Relaxed point defects in Sr2LiCu3Se4 (P21/m)

Each is one defect in a periodic cell, named by the atoms that it adds and removes. Nearby atoms may have rearranged, and its site needn't be the most stable one. Unless it was free, the lattice is the bulk crystal's, which may come from another functional.

One Cu vacancy (Cu17Li6Se24Sr12, charge -1), relaxed in r2SCAN+rVV10:
59
Lattice="-9.5796 0 -0.0336 0.0181 0 -10.4825 0 -12.1796 0" pbc="T T T"
Se -6.407 -11.155 -10.218
Se -6.441 -7.086 -10.217
Se -6.447 -3.036 -10.216
Cu -8.919 -7.113 -10.051
Cu -8.854 -11.17 -10.045
Cu -8.923 -3.047 -10.048
Cu -5.262 -9.128 -9.564
Cu -5.284 -5.053 -9.53
Cu -5.268 -0.993 -9.547
Sr -2.436 -11.178 -8.607
Se -9.388 -9.133 -8.637
Sr -2.394 -7.136 -8.567
Se -9.393 -5.081 -8.644
Sr -2.393 -3.044 -8.567
Se -9.389 -1.025 -8.637
Sr -7.084 -11.163 -7.265
Sr -7.086 -7.114 -7.253
Sr -7.086 -3.035 -7.251
Se -4.567 -9.123 -7.173
Se -4.556 -5.076 -7.161
Se -4.564 -1.031 -7.169
Li -0.492 -9.14 -6.214
Li -0.498 -5.077 -6.214
Li -0.493 -1.015 -6.213
Cu -4.134 -11.164 -5.709
Cu -4.122 -7.122 -5.684
Cu -4.123 -3.031 -5.682
Se -1.69 -11.167 -5.516
Se -1.69 -7.11 -5.485
Se -1.691 -3.043 -5.484
Se -7.888 -9.135 -5.018
Se -7.886 -5.075 -5.029
Se -7.887 -1.015 -5.018
Cu -5.456 -9.171 -4.834
Cu -5.452 -5.075 -4.837
Cu -5.456 -0.983 -4.834
Li -9.096 -11.165 -4.302
Li -9.081 -7.109 -4.299
Li -9.083 -3.04 -4.298
Se -4.955 -11.167 -3.384
Se -5.011 -7.101 -3.36
Se -5.01 -3.053 -3.356
Sr -2.477 -5.079 -3.264
Sr -2.496 -9.162 -3.244
Sr -2.498 -0.993 -3.241
Sr -7.124 -9.154 -1.959
Sr -7.165 -5.069 -1.971
Sr -7.121 -0.98 -1.957
Se -0.158 -11.166 -1.855
Se -0.153 -7.108 -1.868
Se -0.156 -3.046 -1.868
Cu -4.247 -7.144 -0.993
Cu -4.25 -3.059 -0.981
Cu -0.629 -5.079 -0.472
Cu -0.654 -9.139 -0.442
Cu -0.662 -1.022 -0.442
Se -3.122 -9.154 -0.298
Se -3.112 -5.096 -0.302
Se -3.134 -1.035 -0.296

One Cu vacancy (Cu17Li6Se24Sr12, atomic moments summing to 0.9 μB), loosely relaxed in r2SCAN+rVV10:
59
Lattice="-9.5796 0 -0.0336 0.0181 0 -10.4825 0 -12.1796 0" pbc="T T T"
Se -6.397 -11.158 -10.205
Se -6.424 -7.096 -10.2
Se -6.431 -3.043 -10.2
Cu -8.842 -11.167 -10.027
Cu -8.903 -7.109 -10.035
Cu -8.912 -3.042 -10.033
Cu -5.247 -9.143 -9.567
Cu -5.254 -0.996 -9.554
Cu -5.273 -5.062 -9.523
Se -9.377 -5.077 -8.655
Sr -2.425 -11.166 -8.606
Se -9.375 -9.13 -8.65
Sr -2.381 -7.12 -8.553
Se -9.379 -1.022 -8.649
Sr -2.378 -3.036 -8.549
Sr -7.086 -11.164 -7.243
Se -4.571 -9.117 -7.169
Sr -7.089 -7.117 -7.228
Se -4.558 -5.07 -7.152
Sr -7.087 -3.03 -7.23
Se -4.57 -1.027 -7.167
Li -0.483 -9.133 -6.219
Li -0.49 -5.072 -6.216
Li -0.485 -1.011 -6.217
Cu -4.126 -11.163 -5.717
Cu -4.116 -7.123 -5.686
Cu -4.117 -3.024 -5.684
Se -1.68 -11.161 -5.525
Se -1.684 -7.106 -5.484
Se -1.683 -3.038 -5.483
Se -7.888 -9.132 -5.012
Se -7.886 -5.075 -5.024
Se -7.887 -1.018 -5.014
Cu -5.456 -9.173 -4.833
Cu -5.45 -5.074 -4.834
Cu -5.454 -0.976 -4.829
Li -9.094 -11.165 -4.298
Li -9.082 -7.107 -4.293
Li -9.081 -3.041 -4.293
Se -4.939 -11.163 -3.39
Se -5.004 -7.098 -3.366
Se -5.001 -3.053 -3.362
Sr -2.495 -9.178 -3.258
Sr -2.467 -5.073 -3.284
Sr -2.497 -0.968 -3.255
Sr -7.119 -9.189 -1.969
Sr -7.167 -5.069 -1.978
Sr -7.12 -0.964 -1.97
Se -0.154 -7.108 -1.854
Se -0.158 -3.043 -1.855
Se -0.16 -11.168 -1.841
Cu -4.253 -7.12 -1.002
Cu -4.255 -3.051 -0.986
Cu -0.658 -9.138 -0.458
Cu -0.631 -5.077 -0.486
Cu -0.667 -1.02 -0.458
Se -3.133 -9.126 -0.32
Se -3.118 -5.084 -0.319
Se -3.141 -1.03 -0.32
